Relaxed structures from a DFT study of interstitial Co at the 30° Shockley partial in Si (Fd-3m)

They can include metastable forms and reference structures, such as a clean host or a free molecule. Learned potentials proposed many of the starting structures, and made any amorphous part.

The defect in the dipole's cell (CoSi576, charge +1, net moment 2 μB), relaxed in r2SCAN:
577
Lattice="20.5541 -18.8822 0.9265 19.5229 18.8822 -0.7957 0 0 15.3992" pbc="T T T"
Si 11.99 9.022 -0.326
Si 27.567 9.825 -0.263
Si 16.501 5.886 -0.154
Si 25.383 6.671 -0.176
Si 25.363 9.02 -0.184
Si 14.232 9.796 -0.209
Si 14.262 12.162 -0.199
Si 16.551 3.53 -0.087
Si 23.228 3.53 -0.074
Si 23.174 5.882 -0.126
Si 18.727 6.665 -0.125
Si 18.709 9.021 -0.14
Si 20.932 9.804 -0.134
Si 20.941 12.161 -0.105
Si 16.502 12.939 -0.118
Si 23.16 12.948 -0.13
Si 16.562 15.299 -0.08
Si 23.193 15.304 -0.064
Si 21.02 2.74 -0.049
Si 18.806 16.107 -0.017
Si 12.38 -0.41 0.14
Si 18.916 -0.397 0.08
Si 14.552 0.389 0.066
Si 21.121 0.387 0.059
Si 25.75 -2.746 0.241
Si 12.422 -2.777 0.266
Si 28.077 -6.67 0.394
Si 10.288 -6.033 0.437
Si 10.283 -3.725 0.437
Si 30.262 -3.461 0.392
Si 30.312 -5.851 0.487
Si 8.048 -6.725 0.557
Si 5.877 -2.774 0.673
Si 32.522 -2.774 0.754
Si 5.952 -0.393 0.851
Si 3.787 0.409 0.945
Si 39.545 -0.409 1.077
Si 37.35 0.402 1.119
Si 4.064 2.764 1.165
Si 6.333 3.528 1.244
Si 32.857 -0.454 1.34
Si 6.375 5.892 1.318
Si 33.103 3.633 1.418
Si 33.132 5.97 1.48
Si 8.625 6.643 1.516
Si 28.7 6.72 1.61
Si 28.688 9.058 1.633
Si 10.871 9.827 1.572
Si 9.185 -0.624 1.718
Si 10.95 2.693 1.679
Si 30.911 2.864 1.655
Si 13.136 5.877 1.677
Si 26.506 5.897 1.737
Si 15.359 9.026 1.733
Si 13.174 3.514 1.76
Si 26.549 3.544 1.786
Si 19.844 5.88 1.809
Si 15.368 6.664 1.756
Si 22.061 6.663 1.8
Si 22.039 9.016 1.787
Si 17.591 9.805 1.782
Si 24.255 9.799 1.751
Si 24.255 12.147 1.776
Si 17.611 12.165 1.812
Si 19.84 12.951 1.83
Si 28.846 -0.374 1.935
Si 24.481 0.391 1.936
Si 17.681 2.743 1.861
Si 24.351 2.745 1.85
Si 19.898 3.525 1.866
Si 19.886 15.308 1.903
Si 22.112 16.107 1.885
Si 15.597 -0.399 2.04
Si 22.275 -0.4 1.974
Si 11.246 0.367 2.037
Si 17.803 0.391 2.002
Si 17.968 -16.11 2.094
Si 20.195 -15.316 2.082
Si 20.177 -3.534 2.11
Si 15.725 -2.752 2.127
Si 22.394 -2.752 2.113
Si 20.241 -12.958 2.153
Si 22.472 -12.177 2.168
Si 15.825 -12.149 2.206
Si 15.823 -9.8 2.232
Si 22.486 -9.817 2.196
Si 18.039 -9.021 2.193
Si 24.719 -9.041 2.241
Si 18.016 -6.669 2.179
Si 24.705 -6.679 2.218
Si 13.57 -5.903 2.244
Si 20.233 -5.888 2.168
Si 13.527 -3.55 2.192
Si 26.888 -3.529 2.208
Si 26.937 -5.892 2.293
Si 9.169 -2.883 2.329
Si 29.109 -2.703 2.272
Si 30.923 0.6 2.275
Si 29.195 -9.858 2.397
Si 11.387 -9.061 2.351
Si 11.375 -6.723 2.373
Si 31.436 -6.674 2.451
Si 6.943 -5.957 2.501
Si 6.961 -3.618 2.547
Si 33.623 -3.638 2.63
Si 33.705 -5.971 2.667
Si 7.256 0.365 2.699
Si 36.098 -2.778 2.803
Si 2.717 -0.407 2.863
Si 0.526 0.402 2.917
Si 36.329 -0.393 3.074
Si 34.151 0.573 3.157
Si 7.477 2.706 3.152
Si 34.204 2.907 3.329
Co 34.203 -1.605 3.377
Si 32.026 6.725 3.43
Si 9.748 3.432 3.536
Si 29.792 3.717 3.541
Si 9.752 5.823 3.475
Si 29.788 6.027 3.544
Si 11.992 9.026 3.529
Si 11.988 6.645 3.575
Si 14.233 9.803 3.649
Si 27.582 9.811 3.586
Si 14.318 2.735 3.726
Si 27.654 2.771 3.713
Si 16.496 5.882 3.698
Si 23.184 5.882 3.722
Si 18.722 6.663 3.725
Si 25.394 6.674 3.671
Si 18.708 9.021 3.709
Si 25.369 9.024 3.665
Si 20.932 9.806 3.715
Si 14.265 12.171 3.691
Si 20.947 12.163 3.744
Si 16.503 12.949 3.741
Si 23.169 12.95 3.717
Si 27.708 0.404 3.833
Si 21.028 2.742 3.799
Si 16.544 3.524 3.765
Si 23.236 3.528 3.774
Si 16.564 15.309 3.835
Si 23.215 15.308 3.781
Si 18.801 16.11 3.847
Si 18.957 -0.395 3.917
Si 25.532 -0.398 3.907
Si 14.439 0.386 3.947
Si 21.162 0.389 3.896
Si 21.277 -16.113 4.001
Si 23.52 -15.32 4.024
Si 19.056 -2.748 4.025
Si 12.226 -0.428 4.047
Si 16.921 -15.286 4.053
Si 23.576 -12.961 4.097
Si 16.926 -12.932 4.117
Si 19.148 -12.159 4.088
Si 19.149 -9.804 4.115
Si 21.373 -9.028 4.118
Si 21.351 -6.672 4.101
Si 16.903 -5.889 4.105
Si 23.577 -5.896 4.128
Si 16.848 -3.537 4.051
Si 23.522 -3.54 4.061
Si 12.414 -2.774 4.123
Si 25.742 -2.745 4.099
Si 25.819 -12.188 4.16
Si 12.508 -9.826 4.248
Si 25.842 -9.821 4.18
Si 14.714 -9.024 4.167
Si 14.693 -6.675 4.157
Si 28.087 -6.664 4.244
Si 28.083 -9.043 4.295
Si 10.244 -5.913 4.294
Si 30.328 -5.85 4.341
Si 10.224 -3.552 4.301
Si 30.315 -3.463 4.253
Si 8.046 -6.725 4.409
Si 5.918 -2.792 4.514
Si 6.132 -0.43 4.638
Si 32.573 -2.727 4.694
Si 3.924 0.392 4.748
Si 30.94 0.621 4.714
Si 39.5 -0.404 4.966
Si 4.084 2.756 5.005
Si 32.98 -0.388 5.097
Si 37.314 0.422 5.055
Si 6.347 3.52 5.077
Si 6.385 5.888 5.159
Si 33.119 3.646 5.299
Si 33.139 5.979 5.339
Si 30.928 2.872 5.378
Si 8.631 6.645 5.361
Si 10.874 9.84 5.425
Si 10.922 2.679 5.544
Si 13.127 5.867 5.531
Si 28.698 6.722 5.508
Si 28.689 9.059 5.507
Si 13.159 3.499 5.614
Si 26.543 3.547 5.638
Si 26.501 5.9 5.594
Si 15.362 6.656 5.607
Si 22.063 6.663 5.645
Si 15.358 9.019 5.584
Si 22.039 9.015 5.635
Si 17.591 9.801 5.631
Si 24.254 9.797 5.6
Si 24.251 12.145 5.631
Si 28.991 -0.358 5.691
Si 17.685 2.744 5.706
Si 24.346 2.746 5.708
Si 19.901 3.527 5.712
Si 19.846 5.881 5.656
Si 17.617 12.161 5.662
Si 19.845 12.951 5.678
Si 22.128 16.108 5.727
Si 15.632 -0.4 5.845
Si 17.829 0.393 5.822
Si 24.449 0.392 5.829
Si 19.902 15.308 5.751
Si 20.193 -15.308 5.942
Si 22.251 -0.401 5.851
Si 17.964 -16.095 5.975
Si 20.24 -12.951 6.008
Si 22.47 -12.169 6.022
Si 22.488 -9.81 6.047
Si 18.041 -9.019 6.046
Si 18.014 -6.667 6.034
Si 20.232 -5.888 6.021
Si 13.533 -3.554 6.041
Si 20.174 -3.534 5.963
Si 15.73 -2.753 5.968
Si 22.39 -2.753 5.967
Si 11.089 0.348 5.987
Si 15.831 -12.143 6.059
Si 15.825 -9.796 6.084
Si 24.722 -9.032 6.093
Si 24.715 -6.669 6.067
Si 13.575 -5.906 6.086
Si 26.95 -5.879 6.141
Si 26.915 -3.512 6.054
Si 29.154 -2.69 6.122
Si 29.201 -9.854 6.247
Si 11.387 -9.064 6.178
Si 11.378 -6.727 6.174
Si 31.444 -6.659 6.311
Si 9.143 -2.873 6.307
Si 6.937 -5.959 6.356
Si 6.942 -3.622 6.426
Si 33.689 -5.9 6.519
Si 33.735 -3.53 6.602
Si 35.996 -2.757 6.679
Si 2.781 -0.405 6.661
Si 0.59 0.402 6.731
Si 7.09 0.394 6.652
Si 9.141 -0.621 6.962
Si 36.165 -0.396 6.952
Si 7.448 2.724 7.022
Si 33.967 0.436 7.085
Si 34.168 2.797 7.189
Si 9.745 5.829 7.329
Si 32.026 6.73 7.287
Si 9.732 3.441 7.391
Si 29.85 3.547 7.387
Si 29.831 5.909 7.39
Si 11.984 6.647 7.425
Si 11.992 9.027 7.376
Si 27.568 9.825 7.436
Si 16.502 5.885 7.546
Si 25.383 6.671 7.523
Si 25.363 9.02 7.515
Si 14.232 9.807 7.493
Si 14.259 12.175 7.518
Si 27.852 0.42 7.631
Si 14.332 2.735 7.572
Si 27.66 2.766 7.556
Si 16.552 3.53 7.612
Si 23.227 3.53 7.625
Si 23.174 5.882 7.573
Si 18.727 6.665 7.575
Si 18.709 9.022 7.56
Si 20.932 9.805 7.565
Si 20.942 12.161 7.596
Si 23.161 12.948 7.57
Si 16.501 12.952 7.583
Si 23.196 15.304 7.638
Si 25.639 -0.395 7.727
Si 21.02 2.741 7.65
Si 16.561 15.311 7.658
Si 18.803 16.108 7.685
Si 21.293 -16.112 7.846
Si 12.38 -0.411 7.84
Si 18.916 -0.397 7.778
Si 14.552 0.389 7.766
Si 21.121 0.387 7.756
Si 16.867 -15.3 7.915
Si 23.533 -15.321 7.865
Si 23.583 -12.962 7.941
Si 19.136 -12.166 7.942
Si 16.839 -3.535 7.903
Si 23.531 -3.535 7.907
Si 19.047 -2.749 7.876
Si 25.758 -2.745 7.944
Si 16.912 -12.945 7.973
Si 25.825 -12.193 8.005
Si 19.147 -9.81 7.967
Si 25.845 -9.824 8.028
Si 14.708 -9.027 8.02
Si 21.372 -9.029 7.969
Si 14.682 -6.678 8.01
Si 21.355 -6.672 7.951
Si 16.893 -5.888 7.957
Si 23.582 -5.892 7.976
Si 12.422 -2.778 7.966
Si 12.493 -9.808 8.101
Si 28.083 -9.042 8.144
Si 28.087 -6.661 8.096
Si 10.288 -6.034 8.137
Si 10.283 -3.726 8.137
Si 30.328 -3.446 8.13
Si 30.322 -5.837 8.196
Si 8.049 -6.726 8.256
Si 5.879 -2.773 8.373
Si 32.597 -2.714 8.523
Si 5.953 -0.393 8.551
Si 3.789 0.41 8.645
Si 39.556 -0.407 8.775
Si 37.368 0.402 8.837
Si 4.066 2.764 8.866
Si 6.333 3.53 8.944
Si 32.823 -0.378 9.006
Si 6.377 5.894 9.018
Si 33.114 3.616 9.15
Si 33.135 5.955 9.189
Si 8.626 6.646 9.215
Si 28.7 6.719 9.312
Si 28.688 9.057 9.333
Si 10.874 9.837 9.273
Si 9.185 -0.624 9.418
Si 10.95 2.693 9.379
Si 30.908 2.875 9.357
Si 13.136 5.877 9.376
Si 26.505 5.898 9.437
Si 15.358 9.026 9.431
Si 24.35 2.745 9.549
Si 13.174 3.514 9.459
Si 26.548 3.545 9.486
Si 19.844 5.879 9.508
Si 15.368 6.665 9.455
Si 22.061 6.663 9.499
Si 22.039 9.015 9.487
Si 17.59 9.807 9.481
Si 24.255 9.798 9.45
Si 24.255 12.147 9.476
Si 17.608 12.167 9.51
Si 19.837 12.952 9.529
Si 28.832 -0.376 9.64
Si 24.478 0.392 9.634
Si 17.681 2.743 9.56
Si 19.898 3.525 9.565
Si 19.887 15.309 9.603
Si 22.113 16.107 9.585
Si 15.598 -0.399 9.74
Si 22.273 -0.4 9.672
Si 11.246 0.367 9.736
Si 17.804 0.391 9.701
Si 17.968 -16.11 9.806
Si 20.194 -15.315 9.784
Si 20.175 -3.534 9.808
Si 15.725 -2.752 9.827
Si 22.392 -2.752 9.81
Si 20.242 -12.958 9.855
Si 22.472 -12.176 9.869
Si 15.822 -12.149 9.913
Si 15.822 -9.801 9.934
Si 22.486 -9.817 9.896
Si 18.039 -9.022 9.894
Si 24.719 -9.04 9.941
Si 18.015 -6.67 9.879
Si 24.706 -6.678 9.917
Si 13.57 -5.903 9.944
Si 20.233 -5.888 9.867
Si 13.527 -3.55 9.892
Si 26.898 -3.528 9.909
Si 26.937 -5.891 9.993
Si 9.169 -2.883 10.029
Si 29.122 -2.704 9.983
Si 30.89 0.616 9.97
Si 29.199 -9.854 10.097
Si 11.387 -9.06 10.055
Si 11.375 -6.723 10.074
Si 31.449 -6.662 10.154
Si 6.943 -5.957 10.201
Si 6.962 -3.618 10.248
Si 33.697 -5.907 10.357
Si 33.745 -3.542 10.424
Si 7.256 0.365 10.399
Si 36.011 -2.773 10.514
Si 2.719 -0.407 10.563
Si 0.53 0.4 10.618
Si 36.289 -0.42 10.749
Si 34.126 0.382 10.857
Si 7.477 2.705 10.851
Si 34.201 2.765 11.021
Si 32.028 6.718 11.133
Si 9.748 3.431 11.235
Si 29.791 3.718 11.247
Si 9.752 5.822 11.174
Si 29.788 6.027 11.247
Si 11.992 9.025 11.225
Si 11.988 6.645 11.274
Si 14.23 9.806 11.344
Si 27.582 9.81 11.287
Si 14.318 2.735 11.425
Si 27.652 2.771 11.412
Si 16.496 5.881 11.396
Si 23.184 5.882 11.421
Si 18.722 6.663 11.425
Si 25.394 6.674 11.371
Si 18.708 9.02 11.407
Si 25.369 9.024 11.365
Si 20.931 9.806 11.414
Si 14.254 12.174 11.365
Si 20.946 12.163 11.442
Si 16.494 12.95 11.438
Si 23.168 12.95 11.417
Si 27.692 0.405 11.533
Si 21.028 2.742 11.499
Si 16.544 3.524 11.464
Si 23.236 3.528 11.473
Si 16.547 15.309 11.51
Si 23.215 15.308 11.48
Si 18.787 16.106 11.541
Si 18.958 -0.395 11.617
Si 25.521 -0.398 11.607
Si 14.44 0.386 11.647
Si 21.163 0.389 11.596
Si 21.277 -16.114 11.701
Si 23.519 -15.321 11.724
Si 19.056 -2.749 11.724
Si 12.226 -0.428 11.746
Si 16.883 -15.31 11.753
Si 16.919 -12.954 11.817
Si 23.576 -12.962 11.796
Si 19.138 -12.169 11.788
Si 19.145 -9.813 11.815
Si 21.369 -9.032 11.817
Si 21.348 -6.676 11.801
Si 16.903 -5.889 11.805
Si 23.573 -5.898 11.826
Si 16.848 -3.537 11.751
Si 23.516 -3.543 11.756
Si 12.415 -2.773 11.823
Si 25.732 -2.746 11.79
Si 25.818 -12.189 11.86
Si 12.509 -9.832 11.95
Si 25.841 -9.822 11.88
Si 14.713 -9.024 11.868
Si 14.693 -6.676 11.857
Si 28.087 -6.664 11.943
Si 28.082 -9.043 11.994
Si 10.244 -5.911 11.995
Si 30.324 -5.845 12.037
Si 10.224 -3.551 12.001
Si 30.334 -3.457 11.967
Si 8.046 -6.726 12.109
Si 5.918 -2.792 12.214
Si 32.617 -2.734 12.335
Si 6.13 -0.431 12.339
Si 3.922 0.391 12.449
Si 30.932 0.61 12.425
Si 39.495 -0.409 12.662
Si 37.305 0.398 12.727
Si 4.084 2.755 12.704
Si 32.978 -0.411 12.752
Si 6.346 3.518 12.777
Si 6.384 5.886 12.858
Si 33.132 3.608 12.966
Si 33.142 5.948 13.033
Si 30.931 2.863 13.077
Si 8.63 6.642 13.06
Si 10.872 9.834 13.122
Si 10.922 2.679 13.244
Si 13.127 5.866 13.229
Si 28.697 6.721 13.21
Si 28.688 9.059 13.208
Si 13.158 3.498 13.313
Si 26.542 3.548 13.337
Si 26.5 5.9 13.294
Si 15.362 6.655 13.305
Si 22.063 6.663 13.345
Si 15.358 9.017 13.277
Si 22.038 9.015 13.335
Si 17.59 9.799 13.329
Si 24.253 9.796 13.3
Si 24.25 12.145 13.33
Si 28.977 -0.355 13.385
Si 17.685 2.745 13.406
Si 24.346 2.745 13.408
Si 19.901 3.527 13.412
Si 19.846 5.881 13.355
Si 17.614 12.158 13.354
Si 19.842 12.949 13.376
Si 19.896 15.307 13.441
Si 22.124 16.107 13.425
Si 15.633 -0.4 13.545
Si 17.829 0.393 13.522
Si 24.446 0.392 13.531
Si 20.183 -15.317 13.64
Si 22.249 -0.401 13.553
Si 17.955 -16.114 13.661
Si 20.236 -12.959 13.706
Si 22.466 -12.174 13.721
Si 22.485 -9.815 13.746
Si 18.038 -9.023 13.745
Si 18.013 -6.67 13.733
Si 20.23 -5.89 13.72
Si 13.533 -3.553 13.741
Si 20.173 -3.536 13.662
Si 26.893 -3.518 13.745
Si 15.731 -2.753 13.668
Si 22.388 -2.754 13.665
Si 11.089 0.348 13.687
Si 15.826 -12.151 13.754
Si 15.823 -9.802 13.782
Si 24.718 -9.036 13.792
Si 24.709 -6.674 13.766
Si 13.575 -5.905 13.786
Si 26.942 -5.884 13.837
Si 29.118 -2.692 13.796
Si 29.198 -9.858 13.945
Si 11.386 -9.063 13.875
Si 11.378 -6.727 13.873
Si 31.438 -6.667 14.002
Si 9.142 -2.873 14.007
Si 6.936 -5.959 14.056
Si 6.942 -3.622 14.126
Si 33.684 -5.914 14.207
Si 33.722 -3.548 14.261
Si 35.98 -2.766 14.361
Si 2.775 -0.406 14.362
Si 0.581 0.399 14.429
Si 7.09 0.393 14.352
Si 36.155 -0.407 14.633
Si 9.141 -0.621 14.662
Si 7.448 2.723 14.721
Si 33.95 0.395 14.779
Si 34.159 2.767 14.877
Si 9.744 5.827 15.028
Si 32.027 6.726 14.971
Si 9.732 3.439 15.091
Si 29.853 3.542 15.083
Si 29.833 5.905 15.09
Si 11.983 6.643 15.125
Si 27.853 0.422 15.329
Si 14.332 2.736 15.272
Si 27.661 2.767 15.255
Si 25.639 -0.395 15.429
Si 21.291 -16.115 15.542
Si 16.858 -15.316 15.603
Si 23.531 -15.324 15.564
Si 23.581 -12.965 15.639
Si 19.131 -12.172 15.639
Si 16.84 -3.535 15.603
Si 23.526 -3.536 15.607
Si 19.048 -2.75 15.576
Si 16.908 -12.957 15.666
Si 25.823 -12.197 15.704
Si 19.145 -9.815 15.665
Si 25.84 -9.828 15.726
Si 14.707 -9.028 15.716
Si 21.369 -9.032 15.668
Si 14.682 -6.679 15.709
Si 21.353 -6.674 15.65
Si 16.893 -5.888 15.656
Si 23.579 -5.894 15.675
Si 12.493 -9.811 15.796
Si 28.079 -9.049 15.842
